Relaxed structures: Fm-3m PbF2(110) on I-42d AgGaSe2(101)

3 cells of PbF2(110) on 2 of AgGaSe2(101), with [001] along [010]; the film is strained by +1.5% and −0.2% in the plane and −0.7% along its normal. The learned potential PET-MAD placed the film on the substrate, for up to three pairs of terminations. DFT then relaxed up to 6 Å on each side of the interface, with the rest of the substrate held and the rest of the film rigid, and the same atoms of each slab alone.

The interface (20 Ag, 54 F, 20 Ga, 27 Pb and 40 Se atoms), relaxed in r2SCAN+rVV10:
161
Lattice="5.9815 0 0 0 12.4817 0 0 0 57.6" pbc="T T F"
Se 3.884 0.16 7.028
Se 0.893 6.401 7.028
Ag 2.8 4.954 7.574
Ag 5.791 11.195 7.574
Ag 5.674 1.465 8.362
Ag 2.684 7.706 8.362
Se 4.622 3.883 8.854
Se 1.631 10.124 8.854
Ga 0.081 5.856 9.19
Ga 3.072 12.097 9.19
Se 1.711 1.488 9.963
Se 4.702 7.729 9.963
Ga 2.996 3.444 10.604
Ga 0.005 9.684 10.604
Se 1.492 5.259 11.088
Se 4.483 11.5 11.088
Ag 0 1.016 11.91
Ag 2.991 7.256 11.91
Se 4.302 2.934 12.566
Se 1.311 9.175 12.566
Ag 0 4.853 13.222
Ag 2.991 11.094 13.222
Se 1.495 0.619 14.04
Se 4.486 6.859 14.04
Ga 2.991 2.449 14.535
Ga 0 8.69 14.535
Se 1.679 4.367 15.191
Se 4.67 10.608 15.191
Ga 0 0.045 15.847
Ga 2.991 6.286 15.847
Se 4.486 1.875 16.342
Se 1.495 8.116 16.342
Ag 0 3.882 17.159
Ag 2.991 10.123 17.159
Se 4.302 5.801 17.816
Se 1.311 12.041 17.816
Ag 2.991 1.478 18.472
Ag 0 7.719 18.472
Se 1.495 3.485 19.29
Se 4.486 9.726 19.29
Ga 2.991 5.315 19.784
Ga 0 11.556 19.784
Se 4.67 0.993 20.441
Se 1.679 7.234 20.441
Ga 0 2.912 21.097
Ga 2.991 9.152 21.097
Se 4.486 4.742 21.592
Se 1.495 10.983 21.592
Ag 2.991 0.508 22.409
Ag 0 6.749 22.409
Se 1.311 2.426 23.066
Se 4.302 8.667 23.066
Ag 2.991 4.345 23.722
Ag 0 10.586 23.722
Se 4.486 0.111 24.54
Se 1.495 6.352 24.54
Ga 0 1.941 25.034
Ga 2.991 8.182 25.034
Se 4.67 3.86 25.691
Se 1.679 10.1 25.691
Ga 0 5.778 26.347
Ga 2.991 12.019 26.347
Se 1.495 1.368 26.842
Se 4.486 7.609 26.842
Ag 5.806 9.75 27.565
Ag 3.086 3.327 27.753
Se 1.303 5.224 28.324
Se 4.281 11.701 28.331
Ag 0.231 0.936 29.094
Ag 3.166 6.967 29.07
Se 1.615 9.136 29.429
Se 4.537 2.851 29.907
Ga 2.924 11.014 30.193
Ga 0.049 4.764 30.333
Se 4.756 6.653 31.119
Se 1.573 0.262 31.235
Ga 0.103 8.673 31.159
Ga 2.803 2.303 31.514
Se 4.495 10.339 31.844
Se 1.628 4.284 32.092
F 0.976 8.687 32.805
F 3.577 1.946 33.206
Pb 5.017 4.325 33.967
Pb 5.117 0.033 34.089
Pb 4.925 8.255 34.231
F 3.513 6.294 34.299
F 0.285 6.272 34.374
F 0.01 2.158 34.555
F 4.767 10.492 35.317
F 3.616 0.304 35.871
F 0.701 0.026 36.01
Pb 1.94 2.195 35.974
F 3.599 4.151 36.041
F 0.486 4.223 36.054
Pb 2 6.245 36.05
F 0.591 8.398 36.078
Pb 2.157 10.405 36.081
F 3.375 8.336 36.272
Pb 5.051 0.076 38.025
F 0.627 2.085 37.992
F 0.717 10.454 38.015
F 3.437 10.582 38.021
F 3.552 2.073 38.121
Pb 4.997 4.224 38.1
Pb 5.077 8.361 38.123
F 0.444 6.337 38.211
F 3.63 6.283 38.186
F 0.561 0.06 40.168
F 3.551 0.06 40.168
Pb 2.056 2.141 40.168
F 0.561 4.221 40.168
F 3.551 4.221 40.168
Pb 2.056 6.301 40.168
F 0.561 8.382 40.168
F 3.551 8.382 40.168
Pb 2.056 10.462 40.168
Pb 5.047 0.06 42.238
F 0.561 2.141 42.238
F 3.551 2.141 42.238
Pb 5.047 4.221 42.238
F 0.561 6.301 42.238
F 3.551 6.301 42.238
Pb 5.047 8.382 42.238
F 0.561 10.462 42.238
F 3.551 10.462 42.238
F 0.561 0.06 44.307
F 3.551 0.06 44.307
Pb 2.056 2.141 44.307
F 0.561 4.221 44.307
F 3.551 4.221 44.307
Pb 2.056 6.301 44.307
F 0.561 8.382 44.307
F 3.551 8.382 44.307
Pb 2.056 10.462 44.307
Pb 5.046 0.061 46.348
Pb 5.046 4.222 46.348
Pb 5.046 8.382 46.348
F 0.544 2.144 46.364
F 3.571 2.139 46.362
F 0.544 6.305 46.364
F 3.571 6.299 46.362
F 0.544 10.466 46.364
F 3.571 10.46 46.362
F 0.488 0.059 48.548
F 3.622 0.06 48.549
F 0.488 4.219 48.548
F 3.622 4.22 48.549
F 0.488 8.38 48.548
F 3.622 8.381 48.549
Pb 2.056 2.137 48.58
Pb 2.056 6.298 48.58
Pb 2.056 10.459 48.58
Pb 5.047 0.035 50.436
F 0.473 2.144 50.389
F 3.647 2.147 50.386
Pb 5.047 4.196 50.436
F 0.473 6.304 50.389
F 3.647 6.308 50.386
Pb 5.047 8.357 50.436
F 0.473 10.465 50.389
F 3.647 10.469 50.386

The strained slab of Fm-3m PbF2(110) alone (54 F and 27 Pb atoms), relaxed in r2SCAN+rVV10:
81
Lattice="5.9815 0 0 0 12.4817 0 0 0 30.24" pbc="T T F"
Pb 5.008 0.029 6.949
Pb 5.018 4.185 6.949
F 0.437 2.111 7.003
F 3.608 2.124 7.006
F 0.438 6.275 7.002
F 3.623 6.283 7.003
Pb 5.023 8.346 6.95
F 0.437 10.444 7.001
F 3.61 10.438 7.002
F 0.449 0.034 8.814
F 3.589 0.029 8.817
Pb 2.023 2.113 8.798
F 0.454 4.2 8.82
F 3.596 4.187 8.818
Pb 2.032 6.274 8.791
F 0.459 8.352 8.817
F 3.599 8.357 8.817
Pb 2.022 10.434 8.798
Pb 5.01 0.035 11.013
F 0.512 2.116 10.995
F 3.536 2.12 11.004
Pb 5.017 4.198 11.014
F 0.517 6.278 10.99
F 3.54 6.281 11.001
Pb 5.025 8.356 11.013
F 0.511 10.442 10.994
F 3.539 10.426 10.998
F 0.527 0.035 13.05
F 3.518 0.035 13.05
Pb 2.022 2.115 13.05
F 0.527 4.196 13.05
F 3.518 4.196 13.05
Pb 2.022 6.276 13.05
F 0.527 8.356 13.05
F 3.518 8.356 13.05
Pb 2.022 10.437 13.05
Pb 5.013 0.035 15.12
F 0.527 2.115 15.12
F 3.518 2.115 15.12
Pb 5.013 4.196 15.12
F 0.527 6.276 15.12
F 3.518 6.276 15.12
Pb 5.013 8.356 15.12
F 0.527 10.437 15.12
F 3.518 10.437 15.12
F 0.527 0.035 17.189
F 3.518 0.035 17.189
Pb 2.022 2.115 17.189
F 0.527 4.196 17.189
F 3.518 4.196 17.189
Pb 2.022 6.276 17.189
F 0.527 8.356 17.189
F 3.518 8.356 17.189
Pb 2.022 10.437 17.189
Pb 5.012 0.036 19.23
F 0.51 2.119 19.246
F 3.537 2.114 19.244
Pb 5.012 4.196 19.23
F 0.51 6.28 19.246
F 3.537 6.274 19.244
Pb 5.012 8.357 19.23
F 0.51 10.44 19.246
F 3.537 10.435 19.244
F 0.454 0.034 21.43
F 3.589 0.035 21.431
F 0.454 4.194 21.43
F 3.589 4.195 21.431
F 0.454 8.355 21.43
F 3.589 8.356 21.431
Pb 2.022 2.112 21.462
Pb 2.022 6.273 21.462
Pb 2.022 10.433 21.462
Pb 5.013 0.01 23.318
F 0.439 2.118 23.271
F 3.613 2.122 23.268
Pb 5.013 4.171 23.318
F 0.439 6.279 23.271
F 3.613 6.283 23.268
Pb 5.013 8.331 23.318
F 0.439 10.439 23.271
F 3.613 10.443 23.268

The interface (20 Ag, 54 F, 20 Ga, 27 Pb and 40 Se atoms), relaxed in r2SCAN+rVV10:
161
Lattice="5.9815 0 0 0 12.4817 0 0 0 57.6" pbc="T T F"
Se 4.583 3.966 6.95
Se 1.592 10.207 6.95
Se 1.618 1.597 7.77
Se 4.609 7.838 7.77
Ga 5.629 5.726 8.039
Ga 2.638 11.967 8.039
Ga 2.992 3.384 8.624
Ga 0.001 9.625 8.624
Se 1.634 5.357 9.254
Se 4.625 11.598 9.254
Ag 0.161 1.218 9.925
Ag 3.152 7.459 9.925
Se 4.273 2.935 10.644
Se 1.282 9.176 10.644
Ag 0 4.845 11.264
Ag 2.991 11.086 11.264
Se 1.495 0.619 12.119
Se 4.486 6.859 12.119
Ga 2.991 2.449 12.614
Ga 0 8.69 12.614
Se 1.679 4.367 13.27
Se 4.67 10.608 13.27
Ga 0 0.045 13.927
Ga 2.991 6.286 13.927
Se 4.486 1.875 14.421
Se 1.495 8.116 14.421
Ag 0 3.882 15.239
Ag 2.991 10.123 15.239
Se 4.302 5.801 15.895
Se 1.311 12.041 15.895
Ag 2.991 1.478 16.552
Ag 0 7.719 16.552
Se 1.495 3.485 17.369
Se 4.486 9.726 17.369
Ga 2.991 5.315 17.864
Ga 0 11.556 17.864
Se 4.67 0.993 18.52
Se 1.679 7.234 18.52
Ga 0 2.912 19.177
Ga 2.991 9.152 19.177
Se 4.486 4.742 19.671
Se 1.495 10.983 19.671
Ag 2.991 0.508 20.489
Ag 0 6.749 20.489
Se 1.311 2.426 21.145
Se 4.302 8.667 21.145
Ag 2.991 4.345 21.802
Ag 0 10.586 21.802
Se 4.486 0.111 22.619
Se 1.495 6.352 22.619
Ga 0 1.941 23.114
Ga 2.991 8.182 23.114
Se 4.67 3.86 23.77
Se 1.679 10.1 23.77
Ga 0 5.778 24.427
Ga 2.991 12.019 24.427
Se 1.495 1.368 24.921
Se 4.486 7.609 24.921
Ag 2.991 3.374 25.739
Ag 0 9.615 25.739
Se 1.311 5.293 26.395
Se 4.302 11.534 26.395
Ag 0.004 0.964 27.064
Ag 3.022 7.161 27.069
Se 1.561 9.224 27.816
Se 4.483 2.977 27.887
Ga 0.024 4.769 28.373
Ga 3.021 11.044 28.385
Se 1.723 0.511 29.01
Se 4.748 6.745 28.988
Ga 0.099 8.689 29.642
Ga 3.09 2.387 29.781
Se 4.636 10.588 30.126
Se 1.575 4.288 30.183
Ag 2.683 6.67 30.493
Ag 5.801 0.522 30.715
Ag 3.252 9.19 31.685
Ag 5.807 3.415 31.773
Se 0.941 8.106 31.765
Se 3.926 1.771 31.895
F 3.66 8.979 33.996
F 5.977 4.25 34.056
Pb 1.556 1.923 34.212
Pb 1.543 6.058 34.283
Pb 1.611 10.368 34.317
F 0.107 12.464 34.296
F 2.839 4.086 34.371
F 2.909 12.443 34.381
F 0.916 8.26 35.145
F 2.936 2.026 36.132
F 0.118 2.092 36.129
Pb 4.511 4.103 36.13
F 3.062 6.227 36.102
F 0.137 5.993 36.152
Pb 4.627 8.372 36.158
F 2.978 10.377 36.243
F 5.961 10.457 36.243
Pb 4.56 12.478 36.153
F 0.086 0.017 38.311
Pb 1.543 2.069 38.309
F 0.084 4.154 38.334
F 3.055 4.17 38.261
Pb 1.573 6.233 38.292
F 0.056 8.279 38.278
F 3.081 8.323 38.288
Pb 1.57 10.394 38.323
F 3.015 12.466 38.341
F 0.058 2.073 40.349
F 3.049 2.073 40.349
Pb 4.545 4.154 40.349
F 0.058 6.234 40.349
F 3.049 6.234 40.349
Pb 4.545 8.314 40.349
F 0.058 10.394 40.349
F 3.049 10.394 40.349
Pb 4.545 12.475 40.349
Pb 1.554 2.073 42.419
F 0.058 4.154 42.419
F 3.049 4.154 42.419
Pb 1.554 6.234 42.419
F 0.058 8.314 42.419
F 3.049 8.314 42.419
Pb 1.554 10.394 42.419
F 0.058 12.475 42.419
F 3.049 12.475 42.419
F 0.058 2.073 44.488
F 3.049 2.073 44.488
Pb 4.545 4.154 44.488
F 0.058 6.234 44.488
F 3.049 6.234 44.488
Pb 4.545 8.314 44.488
F 0.058 10.394 44.488
F 3.049 10.394 44.488
Pb 4.545 12.475 44.488
Pb 1.553 2.074 46.529
F 0.078 4.152 46.543
F 3.033 4.157 46.545
Pb 1.553 6.234 46.529
F 0.078 8.312 46.543
F 3.033 8.318 46.545
Pb 1.553 10.395 46.529
F 0.078 12.473 46.543
F 3.033 12.478 46.545
F 0.13 2.072 48.73
F 2.977 2.071 48.729
F 0.13 6.233 48.73
F 2.977 6.232 48.729
F 0.13 10.394 48.73
F 2.977 10.393 48.729
Pb 4.545 4.15 48.761
Pb 4.545 8.311 48.761
Pb 4.545 12.471 48.761
F 0.154 0 50.567
Pb 1.554 2.048 50.617
F 0.154 4.16 50.567
F 2.962 4.156 50.57
Pb 1.554 6.209 50.617
F 0.154 8.321 50.567
F 2.962 8.317 50.57
Pb 1.554 10.369 50.617
F 2.962 12.477 50.57
